Relaxed crystal structures

Ti15WSi16 (Cm), relaxed in r2SCAN:
{"group": "Cm", "cell": {"a": 9.96, "b": 14.548, "c": 8.154, "beta": 127.48}, "sites": [["Ti", "2a", 0, 0, 0], ["Ti", "2a", 0.1288, 0, 0.5027], ["Ti", "2a", 0.4986, 0, 0.0026], ["Ti", "4b", 0.1275, 0.2508, 0.5017], ["Ti", "4b", 0.3231, 0.3756, 0.1503], ["Ti", "4b", 0.3251, 0.1249, 0.1514], ["Ti", "4b", 0.4523, 0.1248, 0.6499], ["Ti", "4b", 0.4523, 0.3751, 0.6506], ["Ti", "4b", 0.4994, 0.2502, 0.0022], ["W", "2a", 0.628, 0, 0.502], ["Si", "2a", 0.1764, 0, 0.87], ["Si", "2a", 0.3222, 0, 0.3712], ["Si", "2a", 0.6754, 0, 0.8704], ["Si", "2a", 0.8204, 0, 0.3708], ["Si", "4b", 0.1321, 0.1248, 0.2825], ["Si", "4b", 0.1325, 0.375, 0.282], ["Si", "4b", 0.1752, 0.2504, 0.87], ["Si", "4b", 0.2756, 0.1255, 0.7817], ["Si", "4b", 0.2764, 0.3753, 0.7825], ["Si", "4b", 0.3202, 0.25, 0.3707]]}

Ti15OsSi16 (Cm), relaxed in r2SCAN:
{"group": "Cm", "cell": {"a": 9.923, "b": 14.628, "c": 8.115, "beta": 127.47}, "sites": [["Ti", "2a", 0, 0, 0], ["Ti", "2a", 0.1303, 0, 0.5056], ["Ti", "2a", 0.4999, 0, 0.0077], ["Ti", "4b", 0.0014, 0.2495, 0.0047], ["Ti", "4b", 0.1272, 0.2458, 0.5034], ["Ti", "4b", 0.3212, 0.3769, 0.1515], ["Ti", "4b", 0.3234, 0.1252, 0.1513], ["Ti", "4b", 0.4523, 0.1257, 0.6517], ["Ti", "4b", 0.4557, 0.3741, 0.6544], ["Os", "2a", 0.6357, 0, 0.5134], ["Si", "2a", 0.1778, 0, 0.8724], ["Si", "2a", 0.3314, 0, 0.377], ["Si", "2a", 0.674, 0, 0.8701], ["Si", "2a", 0.8211, 0, 0.3761], ["Si", "4b", 0.1333, 0.123, 0.2834], ["Si", "4b", 0.1338, 0.375, 0.293], ["Si", "4b", 0.1773, 0.2508, 0.8724], ["Si", "4b", 0.2735, 0.375, 0.7787], ["Si", "4b", 0.2782, 0.1251, 0.7868], ["Si", "4b", 0.3196, 0.2502, 0.3719]]}

Ti15PtSi16 (Cm), relaxed in r2SCAN:
{"group": "Cm", "cell": {"a": 9.94, "b": 14.602, "c": 8.18, "beta": 127.38}, "sites": [["Ti", "2a", 0, 0, 0], ["Ti", "2a", 0.1317, 0, 0.5002], ["Ti", "2a", 0.502, 0, 0.9969], ["Ti", "4b", 0.0032, 0.2503, 0.9991], ["Ti", "4b", 0.1296, 0.2465, 0.4997], ["Ti", "4b", 0.1767, 0.1242, 0.8541], ["Ti", "4b", 0.1779, 0.3754, 0.8551], ["Ti", "4b", 0.3047, 0.1257, 0.3523], ["Ti", "4b", 0.3072, 0.3744, 0.3534], ["Pt", "2a", 0.6229, 0, 0.5044], ["Si", "2a", 0.3045, 0, 0.1292], ["Si", "2a", 0.4533, 0, 0.6332], ["Si", "2a", 0.81, 0, 0.1335], ["Si", "2a", 0.9558, 0, 0.6313], ["Si", "4b", 0.3112, 0.2499, 0.1335], ["Si", "4b", 0.348, 0.3748, 0.7135], ["Si", "4b", 0.3538, 0.1247, 0.721], ["Si", "4b", 0.4545, 0.2498, 0.6334], ["Si", "4b", 0.4971, 0.375, 0.2186], ["Si", "4b", 0.4986, 0.125, 0.2241]]}

Ti15MnSi16 (Cm), relaxed in r2SCAN:
{"group": "Cm", "cell": {"a": 9.958, "b": 14.531, "c": 8.185, "beta": 127.47}, "sites": [["Ti", "2a", 0, 0, 0], ["Ti", "2a", 0.1273, 0, 0.4986], ["Ti", "2a", 0.4984, 0, 0.999], ["Ti", "4b", 0.1265, 0.2485, 0.4991], ["Ti", "4b", 0.3215, 0.3757, 0.1467], ["Ti", "4b", 0.3222, 0.1246, 0.1469], ["Ti", "4b", 0.4504, 0.1253, 0.647], ["Ti", "4b", 0.4514, 0.3746, 0.6473], ["Ti", "4b", 0.4997, 0.2503, 0.9996], ["Mn", "2a", 0.6255, 0, 0.4989], ["Si", "2a", 0.1745, 0, 0.8669], ["Si", "2a", 0.3214, 0, 0.3682], ["Si", "2a", 0.6729, 0, 0.8665], ["Si", "2a", 0.8198, 0, 0.3692], ["Si", "4b", 0.1304, 0.1245, 0.2789], ["Si", "4b", 0.131, 0.3756, 0.284], ["Si", "4b", 0.1752, 0.2502, 0.867], ["Si", "4b", 0.2722, 0.3757, 0.7747], ["Si", "4b", 0.2756, 0.125, 0.78], ["Si", "4b", 0.3181, 0.2502, 0.3662]]}

Ti15MnSi16 (Cm), relaxed in LDA:
{"group": "Cm", "cell": {"a": 9.805, "b": 14.367, "c": 8.013, "beta": 127.49}, "sites": [["Ti", "2a", 0, 0, 0], ["Ti", "2a", 0.1305, 0, 0.5034], ["Ti", "2a", 0.5004, 0, 0.0041], ["Ti", "4b", 0.0005, 0.2495, 0.0032], ["Ti", "4b", 0.1275, 0.2469, 0.5013], ["Ti", "4b", 0.3219, 0.377, 0.1494], ["Ti", "4b", 0.3235, 0.1252, 0.15], ["Ti", "4b", 0.4526, 0.1256, 0.6491], ["Ti", "4b", 0.4556, 0.3745, 0.6519], ["Mn", "2a", 0.6329, 0, 0.5072], ["Si", "2a", 0.1768, 0, 0.8716], ["Si", "2a", 0.3325, 0, 0.3751], ["Si", "2a", 0.6727, 0, 0.8659], ["Si", "2a", 0.8221, 0, 0.3748], ["Si", "4b", 0.1318, 0.1234, 0.2812], ["Si", "4b", 0.1318, 0.3767, 0.2917], ["Si", "4b", 0.1764, 0.251, 0.8708], ["Si", "4b", 0.2729, 0.3764, 0.7725], ["Si", "4b", 0.2792, 0.1251, 0.784], ["Si", "4b", 0.3198, 0.2507, 0.3693]]}

Ti15ReSi16 (Cm), relaxed in r2SCAN:
{"group": "Cm", "cell": {"a": 9.939, "b": 14.565, "c": 8.131, "beta": 127.44}, "sites": [["Ti", "2a", 0, 0, 0], ["Ti", "2a", 0.129, 0, 0.5038], ["Ti", "2a", 0.498, 0, 0.0041], ["Ti", "4b", 0.1264, 0.2498, 0.5023], ["Ti", "4b", 0.3213, 0.3764, 0.1503], ["Ti", "4b", 0.3231, 0.1254, 0.1503], ["Ti", "4b", 0.4512, 0.1253, 0.6504], ["Ti", "4b", 0.4532, 0.3746, 0.652], ["Ti", "4b", 0.4995, 0.2501, 0.0034], ["Re", "2a", 0.6295, 0, 0.5051], ["Si", "2a", 0.1763, 0, 0.8705], ["Si", "2a", 0.3266, 0, 0.3737], ["Si", "2a", 0.6733, 0, 0.8691], ["Si", "2a", 0.8204, 0, 0.3734], ["Si", "4b", 0.1319, 0.1242, 0.283], ["Si", "4b", 0.1324, 0.3755, 0.2863], ["Si", "4b", 0.175, 0.2509, 0.8706], ["Si", "4b", 0.2753, 0.1256, 0.7829], ["Si", "4b", 0.2748, 0.3757, 0.781], ["Si", "4b", 0.3191, 0.2502, 0.371]]}

Ti15CrSi16 (Cm), relaxed in r2SCAN:
{"group": "Cm", "cell": {"a": 9.949, "b": 14.542, "c": 8.167, "beta": 127.42}, "sites": [["Ti", "2a", 0, 0, 0], ["Ti", "2a", 0.1284, 0, 0.5011], ["Ti", "2a", 0.4996, 0, 0.0015], ["Ti", "4b", 0.0002, 0.2499, 0.0015], ["Ti", "4b", 0.1269, 0.2477, 0.5005], ["Ti", "4b", 0.322, 0.3761, 0.1481], ["Ti", "4b", 0.3227, 0.1251, 0.1481], ["Ti", "4b", 0.4515, 0.1252, 0.6482], ["Ti", "4b", 0.4533, 0.3746, 0.6497], ["Cr", "2a", 0.6304, 0, 0.5042], ["Si", "2a", 0.176, 0, 0.8691], ["Si", "2a", 0.3255, 0, 0.3712], ["Si", "2a", 0.6737, 0, 0.8665], ["Si", "2a", 0.8199, 0, 0.3711], ["Si", "4b", 0.1316, 0.124, 0.2804], ["Si", "4b", 0.1316, 0.3758, 0.2868], ["Si", "4b", 0.1758, 0.2505, 0.8685], ["Si", "4b", 0.2734, 0.3756, 0.7759], ["Si", "4b", 0.277, 0.125, 0.7822], ["Si", "4b", 0.3189, 0.2504, 0.3681]]}

Ti15VSi16 (Cm), relaxed in r2SCAN:
{"group": "Cm", "cell": {"a": 9.955, "b": 14.51, "c": 8.159, "beta": 127.44}, "sites": [["Ti", "2a", 0, 0, 0], ["Ti", "2a", 0.1287, 0, 0.502], ["Ti", "2a", 0.4998, 0, 0.0018], ["Ti", "4b", 0.1272, 0.2497, 0.5007], ["Ti", "4b", 0.3234, 0.376, 0.1495], ["Ti", "4b", 0.3247, 0.1251, 0.1503], ["Ti", "4b", 0.4521, 0.1251, 0.649], ["Ti", "4b", 0.4531, 0.375, 0.6504], ["Ti", "4b", 0.4997, 0.2502, 0.0017], ["V", "2a", 0.6294, 0, 0.5024], ["Si", "2a", 0.1766, 0, 0.87], ["Si", "2a", 0.3258, 0, 0.372], ["Si", "2a", 0.6746, 0, 0.8666], ["Si", "2a", 0.8201, 0, 0.3716], ["Si", "4b", 0.1324, 0.1244, 0.2816], ["Si", "4b", 0.1322, 0.3761, 0.2849], ["Si", "4b", 0.1759, 0.2506, 0.8695], ["Si", "4b", 0.2746, 0.3761, 0.7774], ["Si", "4b", 0.2766, 0.1253, 0.7818], ["Si", "4b", 0.3195, 0.2504, 0.3691]]}

Ti15IrSi16 (Cm), relaxed in r2SCAN:
{"group": "Cm", "cell": {"a": 9.925, "b": 14.645, "c": 8.131, "beta": 127.49}, "sites": [["Ti", "2a", 0, 0, 0], ["Ti", "2a", 0.1299, 0, 0.5042], ["Ti", "2a", 0.4994, 0, 0.0053], ["Ti", "4b", 0.0018, 0.2493, 0.0039], ["Ti", "4b", 0.1269, 0.2442, 0.5024], ["Ti", "4b", 0.3207, 0.3767, 0.1502], ["Ti", "4b", 0.3228, 0.1246, 0.1505], ["Ti", "4b", 0.4519, 0.1258, 0.6514], ["Ti", "4b", 0.4549, 0.3741, 0.6531], ["Ir", "2a", 0.6345, 0, 0.5173], ["Si", "2a", 0.1773, 0, 0.8716], ["Si", "2a", 0.3283, 0, 0.3755], ["Si", "2a", 0.674, 0, 0.8714], ["Si", "2a", 0.8208, 0, 0.3745], ["Si", "4b", 0.1323, 0.1231, 0.2818], ["Si", "4b", 0.1332, 0.3749, 0.2936], ["Si", "4b", 0.1773, 0.2503, 0.8714], ["Si", "4b", 0.2719, 0.3742, 0.7769], ["Si", "4b", 0.2782, 0.1249, 0.7865], ["Si", "4b", 0.3189, 0.25, 0.3706]]}
